Relaxed structures from a DFT study of the 180° domain wall on (21-30) in wurtzite Al0.167Ga0.833N

They can include metastable forms and reference structures, such as a clean host or a free molecule. Learned potentials proposed many of the starting structures, and made any amorphous part.

The alloy with the wall at one place (Al18Ga90N108), relaxed in r2SCAN+rVV10:
216
Lattice="10.2906 0 0 0 8.3705 0 -0.0016 2.9855 28.066" pbc="T T T"
N 2.735 0.228 0.332
N 7.946 0.246 0.401
Ga 4.711 0.264 0.389
Al 9.853 0.259 0.387
N 0.168 1.979 0.73
Ga 2.149 1.994 0.748
Ga 7.302 2.004 0.746
N 5.317 2.032 0.782
N 2.745 5.634 1.437
N 7.885 5.623 1.436
Ga 9.867 5.645 1.445
Ga 4.722 5.63 1.458
Ga 2.115 7.422 1.727
Ga 7.276 7.414 1.741
N 0.174 7.451 1.713
N 5.338 7.426 1.752
Al 4.695 2.627 2.447
Ga 9.857 2.626 2.438
N 2.799 2.604 2.469
N 7.92 2.635 2.457
N 0.197 4.421 2.788
Ga 2.138 4.412 2.781
N 5.317 4.373 2.791
Ga 7.262 4.421 2.793
Ga 4.687 8.039 3.481
N 7.907 8.024 3.479
Ga 9.855 8.037 3.47
N 2.738 8.06 3.469
N 0.255 1.448 3.827
Al 2.154 1.446 3.826
Ga 7.255 1.441 3.836
N 5.302 1.487 3.833
N 2.759 5.029 4.513
Ga 4.701 5.009 4.527
N 7.896 5.017 4.534
Ga 9.845 5.021 4.52
Ga 2.129 6.829 4.847
N 5.331 6.816 4.843
N 0.18 6.823 4.851
Ga 7.277 6.827 4.864
N 2.807 2.02 5.507
Al 4.709 2.037 5.544
Ga 9.849 2.033 5.542
N 7.898 2.008 5.578
N 0.199 3.826 5.9
Ga 2.151 3.817 5.897
N 5.3 3.795 5.929
Ga 7.258 3.814 5.916
N 2.767 7.419 6.584
Ga 4.712 7.424 6.58
Ga 9.838 7.423 6.585
N 7.884 7.462 6.602
N 0.196 0.844 6.931
Ga 2.14 0.85 6.916
Al 7.271 0.849 6.93
N 5.37 0.866 6.881
N 2.822 4.42 7.62
Al 4.718 4.419 7.617
Ga 9.84 4.424 7.622
N 7.891 4.405 7.659
N 5.316 6.181 7.946
N 0.192 6.218 7.958
Ga 2.141 6.21 7.963
Ga 7.267 6.221 7.965
Ga 4.725 1.456 8.627
N 7.868 1.474 8.614
N 2.777 1.442 8.65
Ga 9.829 1.445 8.651
N 0.195 3.234 9.005
Ga 2.142 3.24 9.004
Al 7.274 3.231 9.003
N 5.373 3.265 8.966
N 2.741 6.791 9.721
Ga 4.692 6.813 9.678
N 7.914 6.824 9.691
Ga 9.86 6.814 9.695
N 0.181 8.62 10.038
Ga 2.132 8.61 10.029
N 5.332 8.612 10.013
Ga 7.279 8.628 10.023
Ga 4.716 3.829 10.715
N 7.88 3.787 10.712
Ga 9.841 3.834 10.732
N 2.762 3.872 10.736
N 0.238 5.623 11.076
Al 2.134 5.621 11.07
N 5.338 5.63 11.066
Ga 7.276 5.612 11.059
Ga 4.712 9.22 11.749
N 2.766 9.214 11.759
Ga 9.84 9.215 11.771
N 7.891 9.255 11.757
N 0.191 2.637 12.113
Ga 2.13 2.64 12.098
N 5.387 2.636 12.096
Al 7.281 2.636 12.091
N 2.745 6.214 12.76
Ga 4.692 6.224 12.795
N 7.924 6.228 12.782
Ga 9.864 6.224 12.806
Ga 2.118 8.012 13.144
N 5.343 8.012 13.135
Ga 7.282 8.021 13.134
N 0.175 8.029 13.185
N 2.778 3.221 13.835
Ga 4.714 3.232 13.831
N 7.901 3.219 13.786
Ga 9.844 3.229 13.853
N 5.32 5.021 14.148
Ga 7.298 5.013 14.132
N 0.183 5.011 14.166
Ga 2.162 5.011 14.151
Ga 4.728 8.643 14.845
N 7.95 8.633 14.831
N 2.757 8.617 14.852
Al 9.854 8.639 14.853
N 0.164 1.993 15.201
Ga 2.145 2.016 15.198
N 5.343 2.037 15.196
Ga 7.312 2.022 15.189
Ga 0.263 5.643 15.996
N 2.243 5.588 16.014
Ga 5.389 5.629 15.988
N 7.367 5.619 15.978
Ga 2.828 7.374 16.339
N 4.803 7.403 16.331
Ga 7.983 7.39 16.326
N 9.968 7.43 16.294
Ga 0.244 2.64 17.034
Ga 5.399 2.648 17.033
N 2.228 2.676 17.027
N 7.387 2.613 17.05
Al 2.844 4.412 17.343
N 4.732 4.423 17.342
Ga 7.992 4.414 17.337
N 9.925 4.432 17.352
Ga 0.269 8.027 18.024
N 2.207 8.024 18.043
Ga 5.439 8.021 18.029
N 7.384 8.059 18.037
Ga 2.844 9.821 18.378
N 4.783 9.803 18.383
Al 7.99 9.812 18.38
N 9.881 9.81 18.39
Ga 0.299 5.021 19.082
N 2.255 4.981 19.063
Ga 5.404 5.018 19.074
N 7.351 5.025 19.072
Ga 2.85 6.807 19.415
N 4.798 6.823 19.415
Ga 7.994 6.823 19.418
N 9.94 6.814 19.407
Ga 0.269 10.405 20.115
N 2.218 10.442 20.112
Ga 5.433 10.409 20.108
N 7.394 10.366 20.095
N 4.732 3.82 20.446
Ga 8.003 3.818 20.445
Al 2.83 3.826 20.453
N 9.954 3.844 20.492
Ga 0.267 7.414 21.144
N 2.213 7.419 21.141
Ga 5.434 7.417 21.144
N 7.387 7.456 21.156
Ga 2.849 9.22 21.483
N 4.792 9.21 21.482
Al 7.99 9.215 21.477
N 9.887 9.205 21.489
Al 0.294 4.421 22.175
N 2.201 4.382 22.162
Ga 5.403 4.416 22.169
N 7.346 4.423 22.165
Ga 2.839 6.202 22.517
N 4.788 6.217 22.521
Ga 8.005 6.214 22.52
N 9.959 6.169 22.51
Ga 0.28 9.815 23.204
N 2.23 9.847 23.214
Ga 5.422 9.816 23.21
N 7.378 9.801 23.168
Al 2.834 3.235 23.542
N 4.735 3.231 23.549
Ga 8.009 3.234 23.544
N 9.958 3.262 23.524
Ga 0.268 6.81 24.246
N 2.212 6.814 24.248
Ga 5.435 6.813 24.247
N 7.387 6.784 24.275
Ga 2.852 8.616 24.583
N 4.8 8.607 24.588
Ga 7.999 8.605 24.575
N 9.944 8.617 24.592
Ga 0.291 3.828 25.283
N 2.244 3.79 25.258
Ga 5.42 3.824 25.271
N 7.37 3.865 25.275
Ga 2.849 5.602 25.628
N 4.784 5.614 25.627
Al 7.993 5.612 25.628
N 9.883 5.609 25.62
Ga 0.292 9.227 26.331
Ga 5.42 9.221 26.326
N 7.355 9.219 26.307
N 2.232 9.253 26.318
Al 2.846 10.998 26.611
N 4.76 10.997 26.615
Ga 7.987 11.002 26.619
N 9.969 11.015 26.668
Ga 0.238 6.237 27.328
N 2.212 6.231 27.328
Ga 5.401 6.243 27.336
N 7.381 6.207 27.294
Ga 2.823 8.004 27.662
N 4.8 8.013 27.682
Ga 7.966 7.988 27.662
N 9.939 8.013 27.675
